Relaxed structures from a DFT study of SiN(CH3)2 adsorbed on Si-terminated tetragonal MoSi2(112)

They can include metastable forms and reference structures, such as a clean host or a free molecule. Learned potentials proposed many of the starting structures, and made any amorphous part.

A slab (C2H6Mo24NSi61), relaxed in rev-vdW-DF2 with the first 48 atoms held:
94
Lattice="12.8556 0 0 -3.222 9.6417 0 0 0 25" pbc="T T F"
Si 3.178 3.18 6
Si 9.606 3.18 6
Si -0.039 6.394 6
Si 6.389 6.394 6
Si 3.172 9.608 6
Si 9.6 9.608 6
Si 5.609 2.397 6.673
Si 12.036 2.397 6.673
Si 2.392 5.611 6.673
Si 8.82 5.611 6.673
Si -0.825 8.825 6.673
Si 5.603 8.825 6.673
Mo 1.581 1.583 7.321
Mo 8.009 1.583 7.321
Mo 4.793 4.797 7.321
Mo 11.22 4.797 7.321
Mo 1.576 8.011 7.321
Mo 8.004 8.011 7.321
Si 3.982 0.769 7.968
Si 10.41 0.769 7.968
Si 0.765 3.983 7.968
Si 7.193 3.983 7.968
Si 3.977 7.197 7.968
Si 10.404 7.197 7.968
Si 3.196 3.199 8.641
Si 9.624 3.199 8.641
Si -0.02 6.413 8.641
Si 6.407 6.413 8.641
Si 3.191 9.627 8.641
Si 9.619 9.627 8.641
Mo 5.597 2.385 9.289
Mo 12.024 2.385 9.289
Mo 2.38 5.599 9.289
Mo 8.808 5.599 9.289
Mo -0.836 8.813 9.289
Mo 5.591 8.813 9.289
Si 1.57 1.571 9.937
Si 7.997 1.571 9.937
Si 4.781 4.785 9.937
Si 11.209 4.785 9.937
Si 1.564 7.999 9.937
Si 7.992 7.999 9.937
Si 4 0.787 10.609
Si 10.428 0.787 10.609
Si 0.784 4.001 10.609
Si 7.212 4.001 10.609
Si 3.995 7.215 10.609
Si 10.423 7.215 10.609
Mo 3.181 3.193 11.269
Mo 9.628 3.194 11.275
Mo -0.029 6.399 11.295
Mo 6.401 6.411 11.274
Mo 3.18 9.619 11.268
Mo 9.609 9.612 11.27
Si 5.607 2.403 11.856
Si 12.04 2.377 11.877
Si 2.388 5.618 11.87
Si 8.816 5.602 11.904
Si -0.839 8.837 11.872
Si 5.615 8.824 11.86
Si 11.259 4.758 12.492
Si 1.584 1.561 12.727
Si 7.99 1.574 12.71
Si 4.779 4.778 12.71
Si 1.604 8.032 12.688
Si 8.001 8.019 12.71
Mo 4.03 0.835 13.17
Mo 10.46 0.817 13.187
Mo 0.805 4.02 13.175
Mo 7.223 4.015 13.16
Mo -2.392 7.205 13.18
Mo 4.011 7.254 13.178
Si 3.193 3.168 13.872
Si 9.592 3.192 13.868
Si 0.02 6.381 13.893
Si 6.3 6.416 13.853
Si 9.654 9.533 13.885
Si 3.157 9.634 13.872
Si -0.485 2.208 14.371
Si 5.699 2.454 14.36
Si 2.617 5.532 14.37
Si 8.543 5.907 14.432
Si -0.545 8.747 14.363
Si 5.531 9.054 14.353
Si 10.817 5.209 14.897
N -1.654 4.955 16.557
H -0.061 6.337 16.671
H 9.6 3.599 16.815
H 0.351 4.69 17.229
C -0.45 5.455 17.201
C 10.531 3.905 17.314
H 11.173 3.01 17.427
H -0.679 5.755 18.238
H 10.273 4.275 18.322

A slab (C2H6Mo24NSi61), relaxed in rev-vdW-DF2 with the first 48 atoms held:
94
Lattice="12.8556 0 0 -3.222 9.6417 0 0 0 25" pbc="T T F"
Si 3.178 3.18 6
Si 9.606 3.18 6
Si -0.039 6.394 6
Si 6.389 6.394 6
Si 3.172 9.608 6
Si 9.6 9.608 6
Si 5.609 2.397 6.673
Si 12.036 2.397 6.673
Si 2.392 5.611 6.673
Si 8.82 5.611 6.673
Si -0.825 8.825 6.673
Si 5.603 8.825 6.673
Mo 1.581 1.583 7.321
Mo 8.009 1.583 7.321
Mo 4.793 4.797 7.321
Mo 11.22 4.797 7.321
Mo 1.576 8.011 7.321
Mo 8.004 8.011 7.321
Si 3.982 0.769 7.968
Si 10.41 0.769 7.968
Si 0.765 3.983 7.968
Si 7.193 3.983 7.968
Si 3.977 7.197 7.968
Si 10.404 7.197 7.968
Si 3.196 3.199 8.641
Si 9.624 3.199 8.641
Si -0.02 6.413 8.641
Si 6.407 6.413 8.641
Si 3.191 9.627 8.641
Si 9.619 9.627 8.641
Mo 5.597 2.385 9.289
Mo 12.024 2.385 9.289
Mo 2.38 5.599 9.289
Mo 8.808 5.599 9.289
Mo -0.836 8.813 9.289
Mo 5.591 8.813 9.289
Si 1.57 1.571 9.937
Si 7.997 1.571 9.937
Si 4.781 4.785 9.937
Si 11.209 4.785 9.937
Si 1.564 7.999 9.937
Si 7.992 7.999 9.937
Si 4 0.787 10.609
Si 10.428 0.787 10.609
Si 0.784 4.001 10.609
Si 7.212 4.001 10.609
Si 3.995 7.215 10.609
Si 10.423 7.215 10.609
Mo 3.192 3.189 11.264
Mo 9.619 3.192 11.257
Mo -0.03 6.397 11.294
Mo 6.4 6.405 11.258
Mo 3.18 9.622 11.264
Mo 9.61 9.619 11.274
Si 5.608 2.407 11.847
Si 12.029 2.39 11.874
Si 2.395 5.611 11.859
Si 8.82 5.607 11.865
Si -0.826 8.833 11.864
Si 5.61 8.828 11.856
Si 11.212 4.796 12.521
Si 1.584 1.581 12.724
Si 8 1.571 12.712
Si 4.792 4.783 12.732
Si 1.598 8.027 12.703
Si 7.991 8.003 12.737
Mo 4.021 0.817 13.179
Mo 10.448 0.817 13.182
Mo 0.783 4.027 13.172
Mo 7.25 4.03 13.188
Mo 4.014 7.242 13.173
Mo 10.44 7.205 13.19
Si 9.607 3.194 13.843
Si 6.353 6.429 13.825
Si 3.196 3.176 13.862
Si 0.03 6.407 13.9
Si 9.638 9.549 13.861
Si 3.188 9.615 13.861
Si 5.753 2.4 14.328
Si -0.591 2.243 14.402
Si 2.552 5.569 14.352
Si -0.679 8.8 14.355
Si 5.637 8.924 14.363
Si 8.659 5.91 14.534
Si -1.479 4.713 14.96
N 8.578 5.955 16.264
H 7.017 4.544 16.381
H 10.106 7.393 16.453
C 7.673 5.126 17.043
C 9.431 6.8 17.085
H 8.239 4.417 17.676
H 7.045 5.75 17.705
H 8.818 7.494 17.689
H 10.044 6.191 17.775

A slab (C2H6Mo24NSi61), relaxed in rev-vdW-DF2 with the first 48 atoms held:
94
Lattice="12.8556 0 0 -3.222 9.6417 0 0 0 25" pbc="T T F"
Si 3.178 3.18 6
Si 9.606 3.18 6
Si -0.039 6.394 6
Si 6.389 6.394 6
Si 3.172 9.608 6
Si 9.6 9.608 6
Si 5.609 2.397 6.673
Si 12.036 2.397 6.673
Si 2.392 5.611 6.673
Si 8.82 5.611 6.673
Si -0.825 8.825 6.673
Si 5.603 8.825 6.673
Mo 1.581 1.583 7.321
Mo 8.009 1.583 7.321
Mo 4.793 4.797 7.321
Mo 11.22 4.797 7.321
Mo 1.576 8.011 7.321
Mo 8.004 8.011 7.321
Si 3.982 0.769 7.968
Si 10.41 0.769 7.968
Si 0.765 3.983 7.968
Si 7.193 3.983 7.968
Si 3.977 7.197 7.968
Si 10.404 7.197 7.968
Si 3.196 3.199 8.641
Si 9.624 3.199 8.641
Si -0.02 6.413 8.641
Si 6.407 6.413 8.641
Si 3.191 9.627 8.641
Si 9.619 9.627 8.641
Mo 5.597 2.385 9.289
Mo 12.024 2.385 9.289
Mo 2.38 5.599 9.289
Mo 8.808 5.599 9.289
Mo -0.836 8.813 9.289
Mo 5.591 8.813 9.289
Si 1.57 1.571 9.937
Si 7.997 1.571 9.937
Si 4.781 4.785 9.937
Si 11.209 4.785 9.937
Si 1.564 7.999 9.937
Si 7.992 7.999 9.937
Si 4 0.787 10.609
Si 10.428 0.787 10.609
Si 0.784 4.001 10.609
Si 7.212 4.001 10.609
Si 3.995 7.215 10.609
Si 10.423 7.215 10.609
Mo 3.193 3.194 11.301
Mo 9.619 3.189 11.253
Mo -0.034 6.409 11.252
Mo 6.396 6.404 11.264
Mo 3.191 9.612 11.261
Mo 9.607 9.626 11.268
Si 12.039 2.4 11.848
Si 2.409 5.609 11.841
Si 8.822 5.622 11.843
Si 5.605 8.822 11.843
Si 5.597 2.401 11.924
Si -0.82 8.825 11.877
Si 1.578 1.6 12.714
Si 8.026 1.588 12.671
Si 11.198 4.792 12.716
Si 1.541 8.039 12.728
Si 8.002 8.002 12.735
Si 4.808 4.8 12.751
Mo 0.771 4.036 13.146
Mo 4.005 0.791 13.172
Mo 10.447 0.811 13.181
Mo 7.258 4.024 13.15
Mo 4.014 7.243 13.175
Mo 10.434 7.235 13.158
Si 12.841 -0.001 13.839
Si -0.117 6.438 13.842
Si 9.605 3.187 13.853
Si 3.083 3.292 13.911
Si 6.404 6.373 13.866
Si 3.176 9.604 13.851
Si -0.819 2.519 14.336
Si 8.901 5.635 14.311
Si 2.22 5.891 14.293
Si 5.726 8.799 14.317
Si 5.91 2.302 14.457
Si -0.899 9.085 14.534
Si 3.918 1.991 15.644
N -0.887 8.787 16.25
H 1.22 8.873 16.343
H 9.879 8.571 16.474
C 0.368 8.496 16.928
C -2.042 8.293 16.982
H -2.025 7.188 17.079
H 0.502 7.402 17.058
H 0.39 8.967 17.926
H -2.055 8.729 17.995

A slab (C2H6Mo24NSi61), relaxed in rev-vdW-DF2 with the first 48 atoms held:
94
Lattice="12.8556 0 0 -3.222 9.6417 0 0 0 25" pbc="T T F"
Si 3.178 3.18 6
Si 9.606 3.18 6
Si -0.039 6.394 6
Si 6.389 6.394 6
Si 3.172 9.608 6
Si 9.6 9.608 6
Si 5.609 2.397 6.673
Si 12.036 2.397 6.673
Si 2.392 5.611 6.673
Si 8.82 5.611 6.673
Si -0.825 8.825 6.673
Si 5.603 8.825 6.673
Mo 1.581 1.583 7.321
Mo 8.009 1.583 7.321
Mo 4.793 4.797 7.321
Mo 11.22 4.797 7.321
Mo 1.576 8.011 7.321
Mo 8.004 8.011 7.321
Si 3.982 0.769 7.968
Si 10.41 0.769 7.968
Si 0.765 3.983 7.968
Si 7.193 3.983 7.968
Si 3.977 7.197 7.968
Si 10.404 7.197 7.968
Si 3.196 3.199 8.641
Si 9.624 3.199 8.641
Si -0.02 6.413 8.641
Si 6.407 6.413 8.641
Si 3.191 9.627 8.641
Si 9.619 9.627 8.641
Mo 5.597 2.385 9.289
Mo 12.024 2.385 9.289
Mo 2.38 5.599 9.289
Mo 8.808 5.599 9.289
Mo -0.836 8.813 9.289
Mo 5.591 8.813 9.289
Si 1.57 1.571 9.937
Si 7.997 1.571 9.937
Si 4.781 4.785 9.937
Si 11.209 4.785 9.937
Si 1.564 7.999 9.937
Si 7.992 7.999 9.937
Si 4 0.787 10.609
Si 10.428 0.787 10.609
Si 0.784 4.001 10.609
Si 7.212 4.001 10.609
Si 3.995 7.215 10.609
Si 10.423 7.215 10.609
Mo 3.181 3.193 11.269
Mo 9.628 3.194 11.276
Mo -0.029 6.399 11.294
Mo 6.401 6.411 11.274
Mo 3.18 9.619 11.268
Mo 9.61 9.612 11.27
Si 5.607 2.403 11.856
Si 12.04 2.377 11.877
Si 2.388 5.618 11.87
Si 8.816 5.602 11.903
Si -0.839 8.837 11.873
Si 5.615 8.824 11.86
Si 11.26 4.758 12.49
Si 1.584 1.561 12.726
Si 7.99 1.574 12.71
Si 4.779 4.778 12.71
Si 1.603 8.032 12.688
Si 8.001 8.019 12.71
Mo 4.029 0.835 13.17
Mo 10.46 0.817 13.187
Mo 0.805 4.021 13.175
Mo 7.223 4.015 13.16
Mo -2.392 7.204 13.182
Mo 4.011 7.254 13.178
Si 3.193 3.169 13.872
Si 9.592 3.192 13.869
Si 0.022 6.383 13.891
Si 6.299 6.416 13.852
Si 9.654 9.533 13.885
Si 3.157 9.635 13.872
Si -0.485 2.208 14.371
Si 5.695 2.457 14.361
Si 2.615 5.535 14.371
Si 8.542 5.909 14.43
Si -0.547 8.749 14.365
Si 5.529 9.056 14.353
Si 10.819 5.207 14.893
N -1.648 4.961 16.554
H -0.11 6.404 16.673
H 9.653 3.554 16.814
H 0.37 4.77 17.214
C -0.461 5.503 17.196
C 10.574 3.89 17.312
H 11.245 3.016 17.423
H -0.697 5.785 18.237
H 10.306 4.251 18.32

A slab (C2H6Mo24NSi61), relaxed in rev-vdW-DF2 with the first 48 atoms held:
94
Lattice="12.8556 0 0 -3.222 9.6417 0 0 0 25" pbc="T T F"
Si 3.178 3.18 6
Si 9.606 3.18 6
Si -0.039 6.394 6
Si 6.389 6.394 6
Si 3.172 9.608 6
Si 9.6 9.608 6
Si 5.609 2.397 6.673
Si 12.036 2.397 6.673
Si 2.392 5.611 6.673
Si 8.82 5.611 6.673
Si -0.825 8.825 6.673
Si 5.603 8.825 6.673
Mo 1.581 1.583 7.321
Mo 8.009 1.583 7.321
Mo 4.793 4.797 7.321
Mo 11.22 4.797 7.321
Mo 1.576 8.011 7.321
Mo 8.004 8.011 7.321
Si 3.982 0.769 7.968
Si 10.41 0.769 7.968
Si 0.765 3.983 7.968
Si 7.193 3.983 7.968
Si 3.977 7.197 7.968
Si 10.404 7.197 7.968
Si 3.196 3.199 8.641
Si 9.624 3.199 8.641
Si -0.02 6.413 8.641
Si 6.407 6.413 8.641
Si 3.191 9.627 8.641
Si 9.619 9.627 8.641
Mo 5.597 2.385 9.289
Mo 12.024 2.385 9.289
Mo 2.38 5.599 9.289
Mo 8.808 5.599 9.289
Mo -0.836 8.813 9.289
Mo 5.591 8.813 9.289
Si 1.57 1.571 9.937
Si 7.997 1.571 9.937
Si 4.781 4.785 9.937
Si 11.209 4.785 9.937
Si 1.564 7.999 9.937
Si 7.992 7.999 9.937
Si 4 0.787 10.609
Si 10.428 0.787 10.609
Si 0.784 4.001 10.609
Si 7.212 4.001 10.609
Si 3.995 7.215 10.609
Si 10.423 7.215 10.609
Mo 3.187 3.188 11.268
Mo 9.617 3.187 11.279
Mo -0.026 6.406 11.262
Mo 6.397 6.415 11.256
Mo 3.182 9.62 11.266
Mo 9.615 9.615 11.256
Si 2.39 5.616 11.849
Si 5.6 2.395 11.868
Si 12.035 2.408 11.854
Si 8.848 5.595 11.855
Si -0.821 8.834 11.856
Si 5.601 8.831 11.852
Si 1.585 1.568 12.744
Si 8.018 1.579 12.685
Si 4.8 4.784 12.72
Si 1.581 8.004 12.738
Si 8.013 8.011 12.687
Si 11.21 4.801 12.785
Mo 7.224 4.031 13.107
Mo 4.021 0.807 13.195
Mo 10.46 0.781 13.157
Mo 0.803 4.021 13.17
Mo 4.024 7.246 13.181
Mo 10.436 7.231 13.189
Si 6.392 6.393 13.821
Si 9.674 3.149 13.909
Si 3.214 3.176 13.866
Si -0.005 6.369 13.859
Si 3.216 9.629 13.855
Si 9.629 9.573 13.855
Si -0.619 2.3 14.332
Si 2.557 5.554 14.331
Si -0.654 8.747 14.33
Si 5.736 8.813 14.347
Si 5.808 2.406 14.426
Si 8.695 5.75 14.415
Si 7.958 3.151 15.586
N 8.414 5.061 16.178
H 10.484 4.654 16.422
H 6.359 5.568 16.376
C 7.295 5.648 16.949
C 9.645 5.06 17.005
H 7.49 6.709 17.172
H 9.889 6.091 17.31
H 9.492 4.436 17.9
H 7.176 5.094 17.895
